Relaxed structures: F-43m ZnSe(111)A on R-3m RbSmO2(10-14)

8 cells of ZnSe(111)A on 4 of RbSmO2(10-14), with [10-1] along [20-2-1]; the film is strained by +3.3% and −3.5% in the plane and +0.2% along its normal. The learned potential PET-MAD placed the film on the substrate, for up to three pairs of terminations. DFT then relaxed up to 6 Å on each side of the interface, with the rest of the substrate held and the rest of the film rigid, and the same atoms of each slab alone.

The interface (56 O, 28 Rb, 56 Se, 28 Sm and 56 Zn atoms), relaxed in r2SCAN+rVV10:
224
Lattice="0 7.7012 0 -14.2881 0 0 0 0 53.76" pbc="T T F"
Rb -14.279 5.52 7.207
Rb -10.707 5.52 7.207
Rb -7.135 5.52 7.207
Rb -3.563 5.52 7.207
O -12.505 0.279 7.459
O -8.933 0.279 7.459
O -5.361 0.279 7.459
O -1.789 0.279 7.459
Sm -10.719 1.642 7.699
Sm -7.147 1.642 7.699
Sm -3.575 1.642 7.699
Sm -0.003 1.642 7.699
O -12.502 3.217 7.804
O -8.93 3.217 7.804
O -5.358 3.217 7.804
O -1.786 3.217 7.804
O -10.716 1.851 9.855
O -7.144 1.851 9.855
O -3.572 1.851 9.855
O 0 1.851 9.855
Sm -12.504 3.369 10.063
Sm -8.932 3.369 10.063
Sm -5.36 3.369 10.063
Sm -1.788 3.369 10.063
Rb -12.498 7.115 10.076
Rb -8.926 7.115 10.076
Rb -5.354 7.115 10.076
Rb -1.782 7.115 10.076
O -10.717 4.831 10.347
O -7.145 4.831 10.347
O -3.573 4.831 10.347
O -0.001 4.831 10.347
O -12.502 3.377 12.378
O -8.93 3.377 12.378
O -5.358 3.377 12.378
O -1.786 3.377 12.378
Rb -10.716 1.074 12.617
Rb -7.144 1.074 12.617
Rb -3.572 1.074 12.617
Rb 0 1.074 12.617
Sm -10.716 4.925 12.617
Sm -7.144 4.925 12.617
Sm -3.572 4.925 12.617
Sm 0 4.925 12.617
O -12.502 6.472 12.857
O -8.93 6.472 12.857
O -5.358 6.472 12.857
O -1.786 6.472 12.857
O -10.716 5.033 14.99
O -7.144 5.033 14.99
O -3.572 5.033 14.99
O 0 5.033 14.99
Rb -12.502 2.731 15.23
Rb -8.93 2.731 15.23
Rb -5.358 2.731 15.23
Rb -1.786 2.731 15.23
Sm -12.502 6.581 15.23
Sm -8.93 6.581 15.23
Sm -5.358 6.581 15.23
Sm -1.786 6.581 15.23
O -10.716 0.428 15.469
O -7.144 0.428 15.469
O -3.572 0.428 15.469
O 0 0.428 15.469
O -12.502 6.69 17.603
O -8.93 6.69 17.603
O -5.358 6.69 17.603
O -1.786 6.69 17.603
Sm -10.716 0.537 17.842
Sm -7.144 0.537 17.842
Sm -3.572 0.537 17.842
Sm 0 0.537 17.842
Rb -10.716 4.387 17.842
Rb -7.144 4.387 17.842
Rb -3.572 4.387 17.842
Rb 0 4.387 17.842
O -12.502 2.085 18.082
O -8.93 2.085 18.082
O -5.358 2.085 18.082
O -1.786 2.085 18.082
O -10.708 0.629 20.203
O -7.146 0.629 20.192
O -3.572 0.647 20.203
O -0.003 0.648 20.192
Rb -1.812 6.024 20.341
Sm -8.932 2.159 20.429
Sm -12.518 2.137 20.473
Sm -5.343 2.137 20.477
Sm -1.794 2.196 20.457
Rb -12.501 6.049 20.514
Rb -8.967 6.04 20.481
Rb -5.315 6.027 20.514
O -14.222 3.709 20.689
O -7.088 3.726 20.721
O -10.755 3.709 20.752
O -3.639 3.684 20.796
O -8.889 2.298 22.659
O -1.745 2.34 22.714
O -1.787 5.323 22.86
O -12.545 2.247 22.997
Sm -10.71 3.757 23.026
Sm -7.132 3.779 23.002
Sm -0.066 3.907 23.003
Rb -7.351 7.624 23.004
Rb -0.127 7.685 22.981
O -5.384 2.204 23.052
Sm -3.455 3.898 23.125
Rb -3.524 0.009 23.158
Rb -10.651 0.044 23.341
O -12.444 5.37 23.282
O -5.346 5.369 23.272
O -8.92 5.141 23.425
Zn -5.435 1.915 25.137
Zn -12.583 2.191 25.229
Zn -5.371 5.839 25.23
Zn -12.53 5.652 25.268
Zn -9.002 4.657 25.424
Se -10.213 2.365 25.791
Se -3.126 2.24 25.901
Se -13.772 0.132 26.042
Se -6.68 0.052 25.964
Se -14.06 3.945 25.982
Se -6.715 3.928 26.047
Se -3.024 5.773 25.981
Zn -1.925 0.181 26.06
Se -10.411 6.364 26.183
Zn -10.367 2.205 28.238
Zn -6.749 0.159 28.382
Zn -3.275 2.144 28.37
Zn -13.948 4.015 28.424
Zn -3.249 5.941 28.394
Zn -13.877 0.185 28.524
Zn -6.833 3.992 28.532
Zn -10.426 5.998 28.533
Se -4.448 0.189 29.238
Se -8.079 2.05 29.215
Se -0.94 2.098 29.226
Se -11.64 4.041 29.249
Se -8.05 5.962 29.243
Se -0.901 5.957 29.235
Se -11.582 0.302 29.273
Se -4.495 4.04 29.252
Zn -11.672 0.193 31.683
Zn -4.528 0.193 31.683
Zn -8.1 2.118 31.683
Zn -0.956 2.118 31.683
Zn -11.672 4.044 31.683
Zn -4.528 4.044 31.683
Zn -8.1 5.969 31.683
Zn -0.956 5.969 31.683
Se -9.34 0.194 32.504
Se -2.196 0.194 32.504
Se -12.912 2.119 32.504
Se -5.768 2.119 32.504
Se -9.34 4.044 32.504
Se -2.196 4.044 32.504
Se -12.912 5.97 32.504
Se -5.768 5.97 32.504
Zn -9.291 0.193 34.947
Zn -2.147 0.193 34.947
Zn -12.863 2.118 34.947
Zn -5.719 2.118 34.947
Zn -9.291 4.044 34.947
Zn -2.147 4.044 34.947
Zn -12.863 5.969 34.947
Zn -5.719 5.969 34.947
Se -14.103 0.194 35.768
Se -6.959 0.194 35.768
Se -10.531 2.119 35.768
Se -3.387 2.119 35.768
Se -14.103 4.044 35.768
Se -6.959 4.044 35.768
Se -10.531 5.97 35.768
Se -3.387 5.97 35.768
Zn -14.053 0.193 38.211
Zn -6.909 0.193 38.211
Zn -10.481 2.118 38.211
Zn -3.337 2.118 38.211
Zn -14.053 4.044 38.211
Zn -6.909 4.044 38.211
Zn -10.481 5.969 38.211
Zn -3.337 5.969 38.211
Se -11.722 0.194 39.032
Se -4.578 0.194 39.032
Se -8.15 2.119 39.032
Se -1.006 2.119 39.032
Se -11.722 4.044 39.032
Se -4.578 4.044 39.032
Se -8.15 5.97 39.032
Se -1.006 5.97 39.032
Zn -11.672 0.193 41.475
Zn -4.528 0.193 41.475
Zn -8.1 2.118 41.475
Zn -0.956 2.118 41.475
Zn -11.672 4.044 41.475
Zn -4.528 4.044 41.475
Zn -8.1 5.969 41.475
Zn -0.956 5.969 41.475
Se -9.364 0.194 42.001
Se -2.22 4.044 42.001
Se -2.203 0.194 42.364
Se -12.926 2.121 42.368
Se -5.782 2.118 42.368
Se -9.347 4.045 42.364
Se -12.926 5.968 42.368
Se -5.782 5.972 42.368
Zn -9.504 0.197 44.283
Zn -2.36 4.047 44.283
Zn -2.087 0.201 44.875
Zn -13.053 2.01 44.874
Zn -5.92 2.236 44.872
Zn -9.231 4.052 44.875
Zn -5.909 5.86 44.874
Zn -13.064 6.086 44.872
Se -7.217 0.197 45.552
Se -10.587 2.074 45.605
Se -3.447 2.177 45.609
Se -0.073 4.047 45.552
Se -3.443 5.925 45.605
Se -10.591 6.028 45.609
Se -14.202 0.2 45.902
Se -7.058 4.05 45.902
Zn -9.396 0.201 46.664
Zn -2.252 4.052 46.664

The strained slab of F-43m ZnSe(111)A alone (56 Se and 56 Zn atoms), relaxed in r2SCAN+rVV10:
112
Lattice="0 7.7012 0 -14.2881 0 0 0 0 34.56" pbc="T T F"
Se -6.901 0.166 6.933
Zn -2.09 0.166 6.894
Zn -5.403 1.957 6.902
Zn -12.547 2.224 6.902
Se -14.045 4.016 6.933
Zn -9.234 4.016 6.894
Zn -12.547 5.808 6.902
Zn -5.403 6.075 6.902
Se -13.889 0.166 6.984
Se -10.223 1.887 6.951
Se -3.078 2.295 6.951
Se -6.745 4.016 6.984
Se -3.079 5.737 6.951
Se -10.222 6.146 6.951
Zn -6.798 0.166 9.386
Zn -10.347 2.077 9.397
Zn -3.203 2.105 9.397
Zn -13.942 4.017 9.386
Zn -3.203 5.928 9.397
Zn -10.347 5.956 9.397
Zn -13.928 0.166 9.474
Zn -6.784 4.017 9.474
Se -4.458 0.166 10.239
Se -11.602 4.017 10.239
Se -11.603 0.166 10.265
Se -8.034 2.085 10.261
Se -0.889 2.098 10.261
Se -4.459 4.017 10.265
Se -8.034 5.949 10.261
Se -0.889 5.935 10.261
Zn -11.643 0.167 12.697
Zn -4.5 0.167 12.697
Zn -8.072 2.092 12.697
Zn -0.927 2.092 12.697
Zn -11.643 4.018 12.697
Zn -4.5 4.018 12.697
Zn -8.072 5.943 12.697
Zn -0.927 5.943 12.697
Se -9.312 0.168 13.518
Se -2.168 0.168 13.518
Se -12.884 2.093 13.518
Se -5.74 2.093 13.518
Se -9.312 4.018 13.518
Se -2.168 4.018 13.518
Se -12.884 5.943 13.518
Se -5.74 5.943 13.518
Zn -9.262 0.167 15.961
Zn -2.118 0.167 15.961
Zn -12.834 2.092 15.961
Zn -5.69 2.092 15.961
Zn -9.262 4.018 15.961
Zn -2.118 4.018 15.961
Zn -12.834 5.943 15.961
Zn -5.69 5.943 15.961
Se -14.074 0.168 16.782
Se -6.93 0.168 16.782
Se -10.502 2.093 16.782
Se -3.358 2.093 16.782
Se -14.074 4.018 16.782
Se -6.93 4.018 16.782
Se -10.502 5.943 16.782
Se -3.358 5.943 16.782
Zn -14.025 0.167 19.225
Zn -6.881 0.167 19.225
Zn -10.453 2.092 19.225
Zn -3.309 2.092 19.225
Zn -14.025 4.018 19.225
Zn -6.881 4.018 19.225
Zn -10.453 5.943 19.225
Zn -3.309 5.943 19.225
Se -11.693 0.168 20.046
Se -4.549 0.168 20.046
Se -8.121 2.093 20.046
Se -0.977 2.093 20.046
Se -11.693 4.018 20.046
Se -4.549 4.018 20.046
Se -8.121 5.943 20.046
Se -0.977 5.943 20.046
Zn -11.643 0.167 22.489
Zn -4.5 0.167 22.489
Zn -8.072 2.092 22.489
Zn -0.927 2.092 22.489
Zn -11.643 4.018 22.489
Zn -4.5 4.018 22.489
Zn -8.072 5.943 22.489
Zn -0.927 5.943 22.489
Se -9.336 0.167 23.016
Se -2.192 4.018 23.016
Se -2.175 0.168 23.378
Se -12.898 2.095 23.383
Se -5.753 2.092 23.382
Se -9.319 4.019 23.378
Se -12.897 5.942 23.382
Se -5.754 5.946 23.383
Zn -9.475 0.17 25.298
Zn -2.331 4.021 25.298
Zn -2.058 0.175 25.889
Zn -13.024 1.983 25.888
Zn -5.892 2.21 25.887
Zn -9.202 4.026 25.889
Zn -5.88 5.834 25.888
Zn -13.036 6.06 25.887
Se -7.189 0.17 26.567
Se -10.559 2.048 26.619
Se -3.418 2.151 26.623
Se -0.045 4.021 26.567
Se -3.415 5.899 26.619
Se -10.562 6.002 26.623
Se -14.174 0.174 26.916
Se -7.03 4.024 26.916
Zn -9.367 0.175 27.679
Zn -2.223 4.026 27.679

The interface (56 O, 28 Rb, 56 Se, 28 Sm and 56 Zn atoms), relaxed in r2SCAN+rVV10:
224
Lattice="0 7.7012 0 -14.2881 0 0 0 0 56" pbc="T T F"
Rb -14.279 5.52 7.539
Rb -10.707 5.52 7.539
Rb -7.135 5.52 7.539
Rb -3.563 5.52 7.539
O -12.505 0.279 7.79
O -8.933 0.279 7.79
O -5.361 0.279 7.79
O -1.789 0.279 7.79
Sm -10.719 1.642 8.031
Sm -7.147 1.642 8.031
Sm -3.575 1.642 8.031
Sm -0.003 1.642 8.031
O -12.502 3.217 8.135
O -8.93 3.217 8.135
O -5.358 3.217 8.135
O -1.786 3.217 8.135
O -10.716 1.851 10.187
O -7.144 1.851 10.187
O -3.572 1.851 10.187
O 0 1.851 10.187
Sm -12.504 3.369 10.394
Sm -8.932 3.369 10.394
Sm -5.36 3.369 10.394
Sm -1.788 3.369 10.394
Rb -12.498 7.115 10.408
Rb -8.926 7.115 10.408
Rb -5.354 7.115 10.408
Rb -1.782 7.115 10.408
O -10.717 4.831 10.678
O -7.145 4.831 10.678
O -3.573 4.831 10.678
O -0.001 4.831 10.678
O -12.502 3.377 12.71
O -8.93 3.377 12.71
O -5.358 3.377 12.71
O -1.786 3.377 12.71
Rb -10.716 1.074 12.949
Rb -7.144 1.074 12.949
Rb -3.572 1.074 12.949
Rb 0 1.074 12.949
Sm -10.716 4.925 12.949
Sm -7.144 4.925 12.949
Sm -3.572 4.925 12.949
Sm 0 4.925 12.949
O -12.502 6.472 13.188
O -8.93 6.472 13.188
O -5.358 6.472 13.188
O -1.786 6.472 13.188
O -10.716 5.033 15.322
O -7.144 5.033 15.322
O -3.572 5.033 15.322
O 0 5.033 15.322
Rb -12.502 2.731 15.561
Rb -8.93 2.731 15.561
Rb -5.358 2.731 15.561
Rb -1.786 2.731 15.561
Sm -12.502 6.581 15.561
Sm -8.93 6.581 15.561
Sm -5.358 6.581 15.561
Sm -1.786 6.581 15.561
O -10.716 0.428 15.801
O -7.144 0.428 15.801
O -3.572 0.428 15.801
O 0 0.428 15.801
O -12.502 6.69 17.934
O -8.93 6.69 17.934
O -5.358 6.69 17.934
O -1.786 6.69 17.934
Sm -10.716 0.537 18.174
Sm -7.144 0.537 18.174
Sm -3.572 0.537 18.174
Sm 0 0.537 18.174
Rb -10.716 4.387 18.174
Rb -7.144 4.387 18.174
Rb -3.572 4.387 18.174
Rb 0 4.387 18.174
O -12.502 2.085 18.413
O -8.93 2.085 18.413
O -5.358 2.085 18.413
O -1.786 2.085 18.413
O -10.713 0.636 20.544
O -7.148 0.636 20.545
O -3.568 0.636 20.544
O -0.004 0.636 20.545
Sm -8.93 2.142 20.808
Sm -1.786 2.143 20.807
Sm -12.503 2.15 20.79
Sm -5.359 2.151 20.79
Rb -12.504 6.073 20.785
Rb -8.93 6.071 20.796
Rb -5.36 6.073 20.785
Rb -1.785 6.071 20.796
O -10.709 3.737 21.047
O -7.152 3.732 21.044
O -3.564 3.737 21.047
O -0.008 3.732 21.044
O -12.493 2.265 23.063
O -8.932 2.299 23.142
O -5.349 2.265 23.063
O -1.788 2.299 23.142
Sm -10.717 3.895 23.285
Sm -7.151 3.898 23.289
Sm -3.573 3.895 23.285
Sm -0.006 3.897 23.289
O -8.931 5.332 23.526
O -1.787 5.332 23.526
O -12.504 5.351 23.484
O -5.36 5.351 23.484
Rb -10.722 0.037 23.649
Rb -3.578 0.037 23.648
Rb -14.284 0.043 23.658
Rb -7.14 0.043 23.658
Se -12.595 3.135 25.934
Se -5.45 3.135 25.934
Zn -13.017 1.52 27.638
Zn -5.873 1.519 27.638
Zn -13.034 4.764 27.604
Zn -5.89 4.763 27.603
Zn -9.448 3.116 28.547
Zn -2.304 3.116 28.547
Zn -9.208 6.949 28.49
Zn -2.064 6.949 28.49
Se -13.992 6.98 28.491
Se -6.848 6.979 28.491
Se -10.68 1.119 28.749
Se -3.536 1.119 28.75
Se -10.69 5.104 28.758
Se -3.546 5.104 28.758
Se -7.156 3.133 29.005
Se -0.012 3.133 29.005
Zn -14.213 6.961 31.096
Zn -7.069 6.961 31.096
Zn -10.68 1.177 31.218
Zn -3.536 1.177 31.219
Zn -10.68 5.043 31.219
Zn -3.536 5.043 31.219
Zn -14.243 3.109 31.37
Zn -7.099 3.109 31.37
Se -8.348 1.185 32.049
Se -1.204 1.185 32.049
Se -11.921 3.11 32.049
Se -4.776 3.11 32.049
Se -8.348 5.035 32.049
Se -1.204 5.035 32.049
Se -11.921 6.961 32.049
Se -4.776 6.961 32.049
Zn -8.299 1.184 34.492
Zn -1.155 1.184 34.492
Zn -11.871 3.109 34.492
Zn -4.727 3.109 34.492
Zn -8.299 5.035 34.492
Zn -1.155 5.035 34.492
Zn -11.871 6.96 34.492
Zn -4.727 6.96 34.492
Se -13.111 1.185 35.313
Se -5.967 1.185 35.313
Se -9.539 3.11 35.313
Se -2.395 3.11 35.313
Se -13.111 5.035 35.313
Se -5.967 5.035 35.313
Se -9.539 6.961 35.313
Se -2.395 6.961 35.313
Zn -13.062 1.184 37.756
Zn -5.918 1.184 37.756
Zn -9.49 3.109 37.756
Zn -2.346 3.109 37.756
Zn -13.062 5.035 37.756
Zn -5.918 5.035 37.756
Zn -9.49 6.96 37.756
Zn -2.346 6.96 37.756
Se -10.73 1.185 38.577
Se -3.586 1.185 38.577
Se -7.158 3.11 38.577
Se -0.014 3.11 38.577
Se -10.73 5.035 38.577
Se -3.586 5.035 38.577
Se -7.158 6.961 38.577
Se -0.014 6.961 38.577
Zn -10.68 1.184 41.02
Zn -3.536 1.184 41.02
Zn -14.252 3.109 41.02
Zn -7.108 3.109 41.02
Zn -10.68 5.035 41.02
Zn -3.536 5.035 41.02
Zn -14.252 6.96 41.02
Zn -7.108 6.96 41.02
Se -8.348 1.185 41.841
Se -1.204 1.185 41.841
Se -11.921 3.11 41.841
Se -4.776 3.11 41.841
Se -8.348 5.035 41.841
Se -1.204 5.035 41.841
Se -11.921 6.961 41.841
Se -4.776 6.961 41.841
Zn -8.387 1.175 44.287
Zn -1.244 1.208 44.287
Zn -11.959 3.116 44.276
Zn -4.782 3.117 44.283
Zn -1.243 5.025 44.287
Zn -8.388 5.059 44.287
Zn -11.926 6.967 44.283
Zn -4.814 6.967 44.276
Se -13.207 1.172 45.109
Se -6.062 1.211 45.11
Se -9.62 3.117 45.108
Se -2.486 3.118 45.082
Se -6.063 5.023 45.109
Se -13.206 5.062 45.11
Se -9.63 6.969 45.082
Se -2.476 6.968 45.108
Zn -5.842 0.812 47.497
Zn -12.986 1.58 47.494
Zn -10.203 3.123 47.458
Zn -2.513 3.125 47.53
Zn -12.986 4.662 47.497
Zn -5.842 5.43 47.494
Zn -9.657 6.976 47.53
Zn -3.059 6.974 47.458
Se -10.892 1.146 48.523
Se -3.747 1.253 48.52
Se -0.211 3.122 48.486
Se -3.748 4.996 48.523
Se -10.891 5.103 48.52
Se -7.355 6.972 48.486

The strained slab of F-43m ZnSe(111)A alone (56 Se and 56 Zn atoms), relaxed in r2SCAN+rVV10:
112
Lattice="0 7.7012 0 -14.2881 0 0 0 0 35.84" pbc="T T F"
Se -5.536 3.079 6.591
Se -12.685 6.934 6.585
Zn -13.067 0.811 8.297
Zn -5.923 1.499 8.298
Zn -5.921 4.66 8.298
Zn -13.069 5.353 8.293
Zn -2.093 3.084 9.136
Zn -9.24 6.934 9.138
Se -14 3.083 9.19
Se -6.86 6.931 9.19
Zn -9.461 3.084 9.366
Zn -2.314 6.936 9.365
Se -10.711 1.095 9.471
Se -3.564 1.223 9.471
Se -3.563 4.946 9.47
Se -10.712 5.072 9.471
Se -7.165 3.081 9.743
Se -0.019 6.933 9.743
Zn -14.219 3.085 11.796
Zn -7.075 6.935 11.797
Zn -10.689 1.162 11.934
Zn -3.544 1.158 11.934
Zn -10.689 5.008 11.934
Zn -3.544 5.013 11.933
Zn -7.098 3.085 12.104
Zn -14.242 6.936 12.105
Se -8.354 1.16 12.766
Se -1.21 1.16 12.766
Se -11.926 3.085 12.766
Se -4.782 3.085 12.766
Se -8.354 5.011 12.766
Se -1.21 5.011 12.766
Se -11.926 6.936 12.766
Se -4.782 6.936 12.766
Zn -8.305 1.159 15.21
Zn -1.161 1.159 15.21
Zn -11.877 3.085 15.21
Zn -4.733 3.085 15.21
Zn -8.305 5.01 15.21
Zn -1.161 5.01 15.21
Zn -11.877 6.935 15.21
Zn -4.733 6.935 15.21
Se -13.117 1.16 16.03
Se -5.973 1.16 16.03
Se -9.545 3.085 16.03
Se -2.401 3.085 16.03
Se -13.117 5.011 16.03
Se -5.973 5.011 16.03
Se -9.545 6.936 16.03
Se -2.401 6.936 16.03
Zn -13.067 1.159 18.474
Zn -5.923 1.159 18.474
Zn -9.495 3.085 18.474
Zn -2.351 3.085 18.474
Zn -13.067 5.01 18.474
Zn -5.923 5.01 18.474
Zn -9.495 6.935 18.474
Zn -2.351 6.935 18.474
Se -10.735 1.16 19.294
Se -3.591 1.16 19.294
Se -7.163 3.085 19.294
Se -0.019 3.085 19.294
Se -10.735 5.011 19.294
Se -3.591 5.011 19.294
Se -7.163 6.936 19.294
Se -0.019 6.936 19.294
Zn -10.686 1.159 21.738
Zn -3.542 1.159 21.738
Zn -14.258 3.085 21.738
Zn -7.114 3.085 21.738
Zn -10.686 5.01 21.738
Zn -3.542 5.01 21.738
Zn -14.258 6.935 21.738
Zn -7.114 6.935 21.738
Se -8.354 1.16 22.558
Se -1.21 1.16 22.558
Se -11.926 3.085 22.558
Se -4.782 3.085 22.558
Se -8.354 5.011 22.558
Se -1.21 5.011 22.558
Se -11.926 6.936 22.558
Se -4.782 6.936 22.558
Zn -8.392 1.15 25.005
Zn -1.25 1.183 25.005
Zn -11.964 3.092 24.993
Zn -4.788 3.092 25
Zn -8.394 5.034 25.005
Zn -1.248 5.001 25.005
Zn -11.932 6.943 25
Zn -4.82 6.942 24.993
Se -13.213 1.147 25.826
Se -6.068 1.186 25.827
Se -9.626 3.092 25.826
Se -2.491 3.093 25.799
Se -13.212 5.037 25.827
Se -6.069 4.998 25.826
Se -9.635 6.944 25.799
Se -2.482 6.943 25.826
Zn -5.847 0.787 28.214
Zn -12.992 1.555 28.212
Zn -10.209 3.099 28.175
Zn -2.518 3.1 28.247
Zn -12.991 4.638 28.214
Zn -5.848 5.406 28.212
Zn -3.065 6.949 28.175
Zn -9.662 6.951 28.247
Se -10.898 1.121 29.241
Se -3.753 1.228 29.237
Se -0.216 3.097 29.203
Se -3.753 4.971 29.241
Se -10.897 5.079 29.237
Se -7.361 6.947 29.203
